Relaxed surfaces of Pd3Se (Cmcm)

Miller indices refer to the conventional cell with roughly a = 7.7 Å, b = 5.6 Å, c = 6.2 Å. A slab's termination, or an adsorbate's site, needn't be the most stable one. Unless it was free, the lattice is the bulk crystal's, which may come from another functional.

A (001) slab (24 Pd and 8 Se atoms), relaxed in RPBE:
32
Lattice="4.8264 0 0 -1.8876 9.1946 0 0 0 26.9331" pbc="T T F"
Pd -1.507 8.664 7.445
Se 3.888 1.234 8.39
Se 0.649 5.758 8.354
Pd 1.581 1.857 9.004
Pd 3.15 6.392 9.03
Pd 0.738 8.165 8.968
Pd 4.028 3.604 9.091
Pd 1.569 4.445 10.261
Pd -1.786 9.07 10.287
Pd -0.803 5.134 11.747
Pd 1.653 6.916 11.738
Pd 2.551 0.531 11.772
Pd 0.179 2.335 11.769
Se 2.599 3.039 11.968
Se -0.745 7.635 11.958
Pd 1.467 4.61 13.471
Pd -1.885 9.182 13.462
Se 3.697 1.558 14.965
Se 0.327 6.157 14.975
Pd 1.291 2.262 15.164
Pd 3.745 4.066 15.161
Pd 2.755 6.875 15.195
Pd 0.385 8.658 15.186
Pd 1.368 4.722 16.646
Pd 4.727 0.153 16.672
Pd 2.268 0.993 17.842
Pd -0.112 2.74 17.93
Pd 1.258 7.4 17.903
Pd 3.67 5.627 17.965
Se 2.408 3.363 18.544
Se -1.067 8.034 18.579
Pd 1.088 5.128 19.488

A (001) slab with C added as an adsorbate (1 C, 48 Pd and 16 Se atoms), relaxed in RPBE with the first 46 atoms held:
65
Lattice="2.9388 9.1946 0 -9.6528 0 0 0 0 26.9331" pbc="T T F"
Pd -6.333 8.664 6.195
Pd -1.507 8.664 6.195
Se -5.765 1.234 7.14
Se -0.938 1.234 7.14
Se -4.177 5.758 7.104
Se 0.649 5.758 7.104
Pd -4.088 8.165 7.718
Pd 0.738 8.165 7.718
Pd -8.072 1.857 7.754
Pd -3.245 1.857 7.754
Pd -5.625 3.604 7.841
Pd -0.799 3.604 7.841
Pd -6.503 6.392 7.78
Pd -1.676 6.392 7.78
Pd -8.084 4.445 9.011
Pd -3.258 4.445 9.011
Pd -6.613 9.07 9.037
Pd -1.786 9.07 9.037
Pd -7.102 0.531 10.522
Pd -2.275 0.531 10.522
Pd -4.648 2.335 10.519
Pd 0.179 2.335 10.519
Pd -5.63 5.134 10.497
Pd -0.803 5.134 10.497
Pd -3.174 6.916 10.488
Pd 1.653 6.916 10.488
Se -7.054 3.039 10.718
Se -2.228 3.039 10.718
Se -5.571 7.635 10.708
Se -0.745 7.635 10.708
Pd -3.359 4.61 12.221
Pd 1.467 4.61 12.221
Pd -6.712 9.182 12.212
Pd -1.885 9.182 12.212
Se -5.956 1.558 13.715
Se -1.129 1.558 13.715
Se -4.5 6.157 13.725
Se 0.327 6.157 13.725
Pd -8.362 2.262 13.914
Pd -3.536 2.262 13.914
Pd -5.908 4.066 13.911
Pd -1.082 4.066 13.911
Pd -6.897 6.875 13.945
Pd -2.071 6.875 13.945
Pd -4.441 8.658 13.936
Pd 0.385 8.658 13.936
Pd -4.958 0.182 15.439
Pd 1.458 4.661 15.416
Pd -3.408 4.762 15.439
Pd -0.135 0.116 15.468
Pd -0.417 2.762 16.416
Pd -7.465 1.455 16.568
Pd -5.038 2.818 16.641
Pd -5.925 5.771 16.582
Pd -2.616 0.941 16.659
Pd -3.688 7.608 16.659
C -8.219 3.213 16.758
Pd 1.264 7.296 16.78
Pd -1.091 5.608 16.866
Se -2.58 3.35 17.448
Se -1.092 8.034 17.357
Se -5.984 8.136 17.42
Pd 1.393 4.582 18.134
Pd -3.62 5.41 18.292
Se -5.793 4.241 18.549

A (001) slab with C added as an adsorbate (1 C, 48 Pd and 16 Se atoms), relaxed in RPBE with the first 46 atoms held:
65
Lattice="2.9388 9.1946 0 -9.6528 0 0 0 0 26.9331" pbc="T T F"
Pd -6.333 8.664 6.195
Pd -1.507 8.664 6.195
Se -5.765 1.234 7.14
Se -0.938 1.234 7.14
Se -4.177 5.758 7.104
Se 0.649 5.758 7.104
Pd -4.088 8.165 7.718
Pd 0.738 8.165 7.718
Pd -8.072 1.857 7.754
Pd -3.245 1.857 7.754
Pd -5.625 3.604 7.841
Pd -0.799 3.604 7.841
Pd -6.503 6.392 7.78
Pd -1.676 6.392 7.78
Pd -8.084 4.445 9.011
Pd -3.258 4.445 9.011
Pd -6.613 9.07 9.037
Pd -1.786 9.07 9.037
Pd -7.102 0.531 10.522
Pd -2.275 0.531 10.522
Pd -4.648 2.335 10.519
Pd 0.179 2.335 10.519
Pd -5.63 5.134 10.497
Pd -0.803 5.134 10.497
Pd -3.174 6.916 10.488
Pd 1.653 6.916 10.488
Se -7.054 3.039 10.718
Se -2.228 3.039 10.718
Se -5.571 7.635 10.708
Se -0.745 7.635 10.708
Pd -3.359 4.61 12.221
Pd 1.467 4.61 12.221
Pd -6.712 9.182 12.212
Pd -1.885 9.182 12.212
Se -5.956 1.558 13.715
Se -1.129 1.558 13.715
Se -4.5 6.157 13.725
Se 0.327 6.157 13.725
Pd -8.362 2.262 13.914
Pd -3.536 2.262 13.914
Pd -5.908 4.066 13.911
Pd -1.082 4.066 13.911
Pd -6.897 6.875 13.945
Pd -2.071 6.875 13.945
Pd -4.441 8.658 13.936
Pd 0.385 8.658 13.936
Pd 1.404 4.713 15.376
Pd -5.032 0.079 15.533
Pd -3.314 4.806 15.537
Pd -0.193 0.16 15.588
Pd -5.152 2.784 16.217
Pd -2.708 1.394 16.416
Pd -0.262 2.812 16.535
Pd -7.476 1.405 16.724
Pd -3.867 7.342 16.656
Pd -6.605 6.482 16.808
Pd 0.629 7.829 16.755
C 1.139 5.885 16.991
Pd -0.911 5.616 17.108
Se -2.379 3.592 17.526
Se -1.674 8.004 17.616
Se -5.723 8.63 17.658
Pd -4.733 4.833 17.931
Pd -8.03 4.272 18.058
Se -6.127 2.762 18.442

A (001) slab (48 Pd and 16 Se atoms), relaxed in RPBE with the first 46 atoms held:
64
Lattice="2.9388 9.1946 0 -9.6528 0 0 0 0 26.9331" pbc="T T F"
Pd -6.333 8.664 6.195
Pd -1.507 8.664 6.195
Se -5.765 1.234 7.14
Se -0.938 1.234 7.14
Se -4.177 5.758 7.104
Se 0.649 5.758 7.104
Pd -4.088 8.165 7.718
Pd 0.738 8.165 7.718
Pd -8.072 1.857 7.754
Pd -3.245 1.857 7.754
Pd -5.625 3.604 7.841
Pd -0.799 3.604 7.841
Pd -6.503 6.392 7.78
Pd -1.676 6.392 7.78
Pd -8.084 4.445 9.011
Pd -3.258 4.445 9.011
Pd -6.613 9.07 9.037
Pd -1.786 9.07 9.037
Pd -7.102 0.531 10.522
Pd -2.275 0.531 10.522
Pd -4.648 2.335 10.519
Pd 0.179 2.335 10.519
Pd -5.63 5.134 10.497
Pd -0.803 5.134 10.497
Pd -3.174 6.916 10.488
Pd 1.653 6.916 10.488
Se -7.054 3.039 10.718
Se -2.228 3.039 10.718
Se -5.571 7.635 10.708
Se -0.745 7.635 10.708
Pd -3.359 4.61 12.221
Pd 1.467 4.61 12.221
Pd -6.712 9.182 12.212
Pd -1.885 9.182 12.212
Se -5.956 1.558 13.715
Se -1.129 1.558 13.715
Se -4.5 6.157 13.725
Se 0.327 6.157 13.725
Pd -8.362 2.262 13.914
Pd -3.536 2.262 13.914
Pd -5.908 4.066 13.911
Pd -1.082 4.066 13.911
Pd -6.897 6.875 13.945
Pd -2.071 6.875 13.945
Pd -4.441 8.658 13.936
Pd 0.385 8.658 13.936
Pd 1.37 4.75 15.347
Pd -4.958 0.034 15.471
Pd -0.1 0.156 15.473
Pd -3.41 4.733 15.5
Pd -5.259 2.699 16.227
Pd -2.621 1.282 16.444
Pd -5.982 5.949 16.376
Pd 1.14 7.397 16.49
Pd -0.103 2.774 16.602
Pd -7.425 1.015 16.791
Pd -0.974 5.526 16.76
Pd -3.471 7.22 16.853
Se -2.317 3.516 17.448
Se -1.076 7.947 17.364
Se -5.754 8.151 17.405
Pd -7.604 4.17 17.84
Pd -4.586 4.44 18.173
Se -6.17 2.4 18.444
